Relaxed point defects in Th3Si2 (P4/mbm)

Each is one defect in a periodic cell, named by the atoms that it adds and removes. Nearby atoms may have rearranged, and its site needn't be the most stable one. Unless it was free, the lattice is the bulk crystal's, which may come from another functional.

One interstitial N atom (NSi24Th36), relaxed in r2SCAN with the lattice free:
61
Lattice="-7.853 -7.853 0 -7.853 7.853 0 0 0 -12.5326" pbc="T T T"
Si -8.746 -3.072 -12.514
Si -4.791 -0.899 -12.514
Th -7.855 -0.008 -12.46
Si -10.919 0.883 -12.514
Si -6.964 3.056 -12.514
Th -11.781 3.919 -12.527
Th -3.929 3.919 -12.527
Th -9.187 -5.471 -10.449
Th -6.424 -2.559 -10.449
Th -10.406 -1.439 -10.449
Th -2.392 -1.34 -10.449
Th -13.318 1.325 -10.449
Th -5.304 1.424 -10.449
Th -9.286 2.544 -10.449
Th -6.523 5.455 -10.449
N -7.855 7.845 -10.449
Si -8.746 -3.072 -8.384
Si -4.791 -0.899 -8.384
Th -7.855 -0.008 -8.438
Si -10.919 0.883 -8.384
Si -6.964 3.056 -8.384
Th -11.781 3.919 -8.371
Th -3.929 3.919 -8.371
Si -6.952 -4.816 -8.323
Si -12.664 -0.911 -8.323
Si -3.046 0.895 -8.323
Si -8.758 4.801 -8.323
Th -7.855 7.845 -8.1
Th -6.437 -2.499 -6.284
Th -10.346 -1.426 -6.284
Th -5.364 1.411 -6.284
Th -9.273 2.483 -6.284
Th -9.281 -5.316 -6.243
Th -2.547 -1.433 -6.243
Th -13.163 1.418 -6.243
Th -6.429 5.3 -6.243
Si -6.965 -4.79 -4.183
Si -8.734 -3.028 -4.183
Si -12.637 -0.897 -4.183
Si -4.835 -0.887 -4.183
Th -7.855 -0.008 -4.183
Si -10.875 0.871 -4.183
Si -3.073 0.882 -4.183
Si -6.976 3.013 -4.183
Th -11.781 3.919 -4.183
Th -3.929 3.919 -4.183
Si -8.745 4.774 -4.183
Th -7.855 7.845 -4.183
Th -9.281 -5.316 -2.122
Th -6.437 -2.499 -2.082
Th -10.346 -1.426 -2.082
Th -2.547 -1.433 -2.122
Th -13.163 1.418 -2.122
Th -5.364 1.411 -2.082
Th -9.273 2.483 -2.082
Th -6.429 5.3 -2.122
Th -7.855 7.845 -0.266
Si -6.952 -4.816 -0.042
Si -12.664 -0.911 -0.042
Si -3.046 0.895 -0.042
Si -8.758 4.801 -0.042
